Relaxed structures from a DFT study of these cases:
- the reaction Hf(CO)* + CO(g) → Hf(CO)2* at a top Hf atom (originally bonded to 5 F and 1 O) on amorphous HfO2 with 6.7 F per nm²
- the reaction Hf(CO)2* + 4 F* → Hf vacancy + HfF4(CO)2(g) at a top Hf atom (originally bonded to 5 F and 1 O) on amorphous HfO2 with 6.7 F per nm²
- the reaction Hf* + 4 F* → Hf vacancy + HfF4(g) at a top Hf atom (originally bonded to 5 F and 1 O) on amorphous HfO2 with 6.7 F per nm²
- the reaction Hf* + 4 F* + 2 CO(g) → Hf vacancy + HfF4(CO)2(g) at a top Hf atom (originally bonded to 5 F and 1 O) on amorphous HfO2 with 6.7 F per nm²
- a top Hf atom (originally bonded to 5 F and 1 O) carrying 1 CO on amorphous HfO2 with 6.7 F per nm²
- a top Hf atom (originally bonded to 5 F and 1 O) carrying 2 CO on amorphous HfO2 with 6.7 F per nm²

They can include metastable forms and reference structures, such as a clean host or a free molecule. Learned potentials proposed many of the starting structures, and made any amorphous part.

A slab (C2F8H6Hf28O57), relaxed in r2SCAN+rVV10 with the first 49 atoms held:
101
Lattice="11.0452 0 0 -0.3012 10.8186 0 0 0 32.5" pbc="T T F"
H 3.936 6.808 6
O 4.147 7.473 6.655
H 0.503 1.544 7.021
H 2.618 3.776 7.005
O 1.034 0.885 7.479
O 1.971 3.436 7.627
H 6.892 8.544 7.691
O 1.544 9.102 7.869
O 9.528 8.735 8.066
Hf 3.057 7.979 8.209
H 4.377 10.627 8.22
O 2.018 6.307 8.3
O 4.565 9.685 8.312
O 6.901 8.257 8.61
Hf -0.088 9.996 8.559
O 10.165 4.413 8.75
Hf 2.333 1.742 8.914
O 4.261 1.958 8.916
Hf 1.026 4.792 8.981
H 6.879 6.044 8.958
O 9.872 0.572 9.287
O 6.962 5.309 9.578
O 7.571 2.533 9.751
Hf 8.725 8.243 9.782
O 1.72 0.124 9.932
Hf 5.617 9.168 10.042
O 1.548 3.061 10.13
Hf 8.717 4.309 10.109
O 3.958 7.954 10.117
Hf 5.618 2.347 10.356
O 9.403 6.454 10.389
O 10.53 9.066 10.431
O 5.564 0.263 10.567
Hf 8.797 1.012 10.78
O 7.66 9.826 10.836
O 0.983 5.385 10.872
O 5.046 4.194 10.951
O 6.887 7.56 10.973
O 9.74 2.813 11.216
Hf 6.206 5.764 11.69
O 1.466 8.172 11.661
Hf 0.733 10.249 11.7
Hf -0.152 6.857 11.828
Hf 0.517 3.438 11.92
O 7.726 4.499 11.956
O 4.279 2.079 12.061
O 6.846 1.814 12.203
Hf 3.387 7.977 12.179
O 5.192 9.052 12.168
O 9.968 0.179 12.26
O 4.174 6.131 12.339
O 0.99 1.491 12.359
Hf 5.175 0.312 12.631
O 10.295 5.046 12.597
O 2.767 10.199 12.579
Hf 4.068 3.978 12.832
O 9.409 8.12 12.798
Hf 7.371 8.671 12.769
O 2.077 3.982 13.155
O 6.809 6.845 13.444
O 6.705 10.465 13.487
Hf 7.443 3.161 13.597
O 5.808 4.337 13.643
O 0.429 9.908 13.742
O 0.416 6.879 13.908
Hf 10.756 1.058 13.993
O -0.065 3.145 14.216
O 2.994 8.127 14.239
O 8.827 1.716 14.293
O 4.466 0.058 14.54
Hf 10.263 5.149 14.574
Hf 10.081 8.595 14.747
Hf 2.226 10.103 14.748
O 3.874 2.786 14.841
O 8.326 4.664 14.801
O 7.882 8.738 14.878
O 6.495 1.876 15.008
O 3.303 5.243 15.013
O 1.56 1.233 15.082
Hf 1.876 3.325 15.081
Hf 7.865 0.131 15.16
Hf 7.383 6.48 15.386
Hf 1.888 6.865 15.351
O 9.58 10.514 15.388
O 9.446 6.809 15.519
O 0.83 5.054 15.771
F 5.246 6.769 15.774
Hf 4.831 1.447 15.936
O 1.001 8.62 15.867
F 6.367 4.791 16.383
Hf 4.361 5.023 16.622
F 3.377 0.08 16.689
F 6.478 0.063 16.704
F 2.644 3.666 17.009
F 2.961 6.513 17.185
F 7.382 7.127 17.238
F 4.977 3.007 17.343
C 5.351 6.591 18.435
C 3.625 4.5 19.117
O 5.483 7.34 19.261
O 3.182 4.111 20.072

A slab (C2F8H6Hf28O57), relaxed in r2SCAN+rVV10 with the first 49 atoms held:
101
Lattice="11.0452 0 0 -0.3012 10.8186 0 0 0 32.5" pbc="T T F"
H 3.936 6.808 6
O 4.147 7.473 6.655
H 0.503 1.544 7.021
H 2.618 3.776 7.005
O 1.034 0.885 7.479
O 1.971 3.436 7.627
H 6.892 8.544 7.691
O 1.544 9.102 7.869
O 9.528 8.735 8.066
Hf 3.057 7.979 8.209
H 4.377 10.627 8.22
O 2.018 6.307 8.3
O 4.565 9.685 8.312
O 6.901 8.257 8.61
Hf -0.088 9.996 8.559
O 10.165 4.413 8.75
Hf 2.333 1.742 8.914
O 4.261 1.958 8.916
Hf 1.026 4.792 8.981
H 6.879 6.044 8.958
O 9.872 0.572 9.287
O 6.962 5.309 9.578
O 7.571 2.533 9.751
Hf 8.725 8.243 9.782
O 1.72 0.124 9.932
Hf 5.617 9.168 10.042
O 1.548 3.061 10.13
Hf 8.717 4.309 10.109
O 3.958 7.954 10.117
Hf 5.618 2.347 10.356
O 9.403 6.454 10.389
O 10.53 9.066 10.431
O 5.564 0.263 10.567
Hf 8.797 1.012 10.78
O 7.66 9.826 10.836
O 0.983 5.385 10.872
O 5.046 4.194 10.951
O 6.887 7.56 10.973
O 9.74 2.813 11.216
Hf 6.206 5.764 11.69
O 1.466 8.172 11.661
Hf 0.733 10.249 11.7
Hf -0.152 6.857 11.828
Hf 0.517 3.438 11.92
O 7.726 4.499 11.956
O 4.279 2.079 12.061
O 6.846 1.814 12.203
Hf 3.387 7.977 12.179
O 5.192 9.052 12.168
O 9.968 0.179 12.259
O 4.175 6.131 12.34
O 0.99 1.491 12.358
Hf 5.174 0.311 12.63
O 10.294 5.046 12.597
O 2.767 10.198 12.578
Hf 4.068 3.978 12.833
O 9.409 8.121 12.797
Hf 7.371 8.673 12.769
O 2.077 3.981 13.154
O 6.81 6.845 13.443
O 6.704 10.466 13.487
Hf 7.443 3.16 13.596
O 5.809 4.338 13.644
O 0.429 9.907 13.742
O 0.415 6.879 13.907
Hf 10.756 1.058 13.993
O -0.065 3.145 14.215
O 2.994 8.127 14.239
O 8.827 1.716 14.292
O 4.465 0.059 14.54
Hf 10.262 5.149 14.573
Hf 10.081 8.596 14.746
Hf 2.225 10.102 14.749
O 3.876 2.788 14.843
O 8.326 4.662 14.803
O 7.883 8.741 14.876
O 6.495 1.877 15.01
O 3.301 5.243 15.011
O 1.561 1.233 15.083
Hf 1.876 3.325 15.081
Hf 7.865 0.131 15.16
Hf 1.887 6.864 15.35
Hf 7.382 6.476 15.385
O 9.581 10.514 15.388
O 9.444 6.809 15.516
O 0.829 5.053 15.77
F 5.245 6.766 15.767
Hf 4.831 1.446 15.936
O 1 8.619 15.867
F 6.366 4.791 16.385
Hf 4.36 5.021 16.62
F 3.378 0.075 16.689
F 6.477 0.062 16.703
F 2.643 3.668 17.009
F 2.956 6.511 17.183
F 7.379 7.126 17.235
F 4.975 3.007 17.344
C 5.328 6.617 18.415
C 3.642 4.496 19.122
O 5.439 7.392 19.22
O 3.213 4.094 20.077

A slab (C2F8H6Hf28O57), relaxed in r2SCAN+rVV10 with the first 49 atoms held:
101
Lattice="11.0452 0 0 -0.3012 10.8186 0 0 0 32.5" pbc="T T F"
H 3.936 6.808 6
O 4.147 7.473 6.655
H 0.503 1.544 7.021
H 2.618 3.776 7.005
O 1.034 0.885 7.479
O 1.971 3.436 7.627
H 6.892 8.544 7.691
O 1.544 9.102 7.869
O 9.528 8.735 8.066
Hf 3.057 7.979 8.209
H 4.377 10.627 8.22
O 2.018 6.307 8.3
O 4.565 9.685 8.312
O 6.901 8.257 8.61
Hf -0.088 9.996 8.559
O 10.165 4.413 8.75
Hf 2.333 1.742 8.914
O 4.261 1.958 8.916
Hf 1.026 4.792 8.981
H 6.879 6.044 8.958
O 9.872 0.572 9.287
O 6.962 5.309 9.578
O 7.571 2.533 9.751
Hf 8.725 8.243 9.782
O 1.72 0.124 9.932
Hf 5.617 9.168 10.042
O 1.548 3.061 10.13
Hf 8.717 4.309 10.109
O 3.958 7.954 10.117
Hf 5.618 2.347 10.356
O 9.403 6.454 10.389
O 10.53 9.066 10.431
O 5.564 0.263 10.567
Hf 8.797 1.012 10.78
O 7.66 9.826 10.836
O 0.983 5.385 10.872
O 5.046 4.194 10.951
O 6.887 7.56 10.973
O 9.74 2.813 11.216
Hf 6.206 5.764 11.69
O 1.466 8.172 11.661
Hf 0.733 10.249 11.7
Hf -0.152 6.857 11.828
Hf 0.517 3.438 11.92
O 7.726 4.499 11.956
O 4.279 2.079 12.061
O 6.846 1.814 12.203
Hf 3.387 7.977 12.179
O 5.192 9.052 12.168
O 9.954 0.183 12.246
O 0.985 1.487 12.334
O 4.2 6.091 12.362
O 2.774 10.137 12.529
Hf 5.233 0.287 12.639
O 10.284 5.02 12.592
Hf 4.003 3.949 12.754
O 9.394 8.107 12.802
Hf 7.368 8.718 12.782
O 2.088 3.946 13.16
O 6.805 6.868 13.425
Hf 7.476 3.11 13.626
O 6.68 10.459 13.603
O 0.428 9.884 13.681
O 5.706 4.228 13.853
O 0.423 6.838 13.881
Hf 10.764 1.055 13.968
O -0.065 3.128 14.238
O 3.028 8.058 14.233
O 8.812 1.734 14.274
O 4.379 0.067 14.464
Hf 10.296 5.138 14.577
Hf 10.193 8.578 14.732
Hf 2.188 10.025 14.707
O 8.27 4.735 14.816
O 3.886 2.688 14.943
O 7.931 8.707 14.946
O 1.562 1.153 15.017
O 6.432 1.975 15.147
Hf 1.853 3.242 15.203
O 3.297 5.098 15.177
O 9.652 10.488 15.31
Hf 7.983 0.186 15.365
Hf 7.583 6.723 15.366
Hf 1.97 6.797 15.447
O 9.592 6.811 15.591
F 5.594 6.179 15.706
Hf 4.915 4.265 15.812
O 0.843 5.029 15.778
O 0.977 8.613 15.78
Hf 4.83 1.115 16.03
F 5.884 10.458 16.44
F 3.002 10.661 16.655
F 8.236 1.029 17.09
F 2.304 3.089 17.094
C 7.105 4.107 17.22
F 2.775 7.007 17.184
F 4.915 2.738 17.334
F 7.383 6.792 17.295
O 7.931 3.851 17.932
C 4.345 5.224 18.073
O 4.177 5.5 19.144

A slab (C2F8H6Hf28O57), relaxed in r2SCAN+rVV10 with the first 49 atoms held:
101
Lattice="11.0452 0 0 -0.3012 10.8186 0 0 0 32.5" pbc="T T F"
H 3.936 6.808 6
O 4.147 7.473 6.655
H 0.503 1.544 7.021
H 2.618 3.776 7.005
O 1.034 0.885 7.479
O 1.971 3.436 7.627
H 6.892 8.544 7.691
O 1.544 9.102 7.869
O 9.528 8.735 8.066
Hf 3.057 7.979 8.209
H 4.377 10.627 8.22
O 2.018 6.307 8.3
O 4.565 9.685 8.312
O 6.901 8.257 8.61
Hf -0.088 9.996 8.559
O 10.165 4.413 8.75
Hf 2.333 1.742 8.914
O 4.261 1.958 8.916
Hf 1.026 4.792 8.981
H 6.879 6.044 8.958
O 9.872 0.572 9.287
O 6.962 5.309 9.578
O 7.571 2.533 9.751
Hf 8.725 8.243 9.782
O 1.72 0.124 9.932
Hf 5.617 9.168 10.042
O 1.548 3.061 10.13
Hf 8.717 4.309 10.109
O 3.958 7.954 10.117
Hf 5.618 2.347 10.356
O 9.403 6.454 10.389
O 10.53 9.066 10.431
O 5.564 0.263 10.567
Hf 8.797 1.012 10.78
O 7.66 9.826 10.836
O 0.983 5.385 10.872
O 5.046 4.194 10.951
O 6.887 7.56 10.973
O 9.74 2.813 11.216
Hf 6.206 5.764 11.69
O 1.466 8.172 11.661
Hf 0.733 10.249 11.7
Hf -0.152 6.857 11.828
Hf 0.517 3.438 11.92
O 7.726 4.499 11.956
O 4.279 2.079 12.061
O 6.846 1.814 12.203
Hf 3.387 7.977 12.179
O 5.192 9.052 12.168
O 9.957 0.177 12.261
O 0.982 1.493 12.356
O 4.175 6.136 12.355
Hf 5.18 0.316 12.634
O 10.296 5.042 12.6
O 2.764 10.199 12.59
Hf 4.039 3.956 12.823
O 9.407 8.115 12.802
Hf 7.371 8.672 12.765
O 2.054 4.056 13.168
O 6.823 6.845 13.445
O 6.701 10.461 13.508
Hf 7.426 3.191 13.603
O 5.78 4.338 13.649
O 0.417 9.89 13.729
O 0.424 6.873 13.902
Hf 10.732 1.051 13.986
O -0.069 3.132 14.239
O 2.994 8.103 14.239
O 8.801 1.733 14.31
O 4.471 0.066 14.548
Hf 10.292 5.138 14.577
O 3.799 2.718 14.688
Hf 10.098 8.614 14.744
Hf 2.223 10.114 14.742
O 8.344 4.709 14.773
O 7.892 8.721 14.882
O 1.532 1.167 15.041
O 6.459 1.91 15.022
Hf 1.861 3.265 15.118
Hf 7.835 0.164 15.177
O 3.328 5.192 15.206
Hf 7.482 6.593 15.39
Hf 1.874 6.879 15.359
O 9.555 10.52 15.382
O 9.517 6.823 15.557
O 0.86 5.056 15.799
F 5.321 6.953 15.771
Hf 4.752 1.516 15.902
O 0.987 8.625 15.863
F 6.494 4.976 16.448
F 3.369 0.1 16.678
F 6.455 0.113 16.717
Hf 4.513 5.32 16.675
F 2.357 3.036 17.04
F 4.891 3.281 17.154
F 3.058 6.81 17.159
F 7.41 7.258 17.253
C 5.471 6.685 18.647
C 3.166 4.653 18.671
O 5.724 7.325 19.532
O 2.547 4.413 19.574
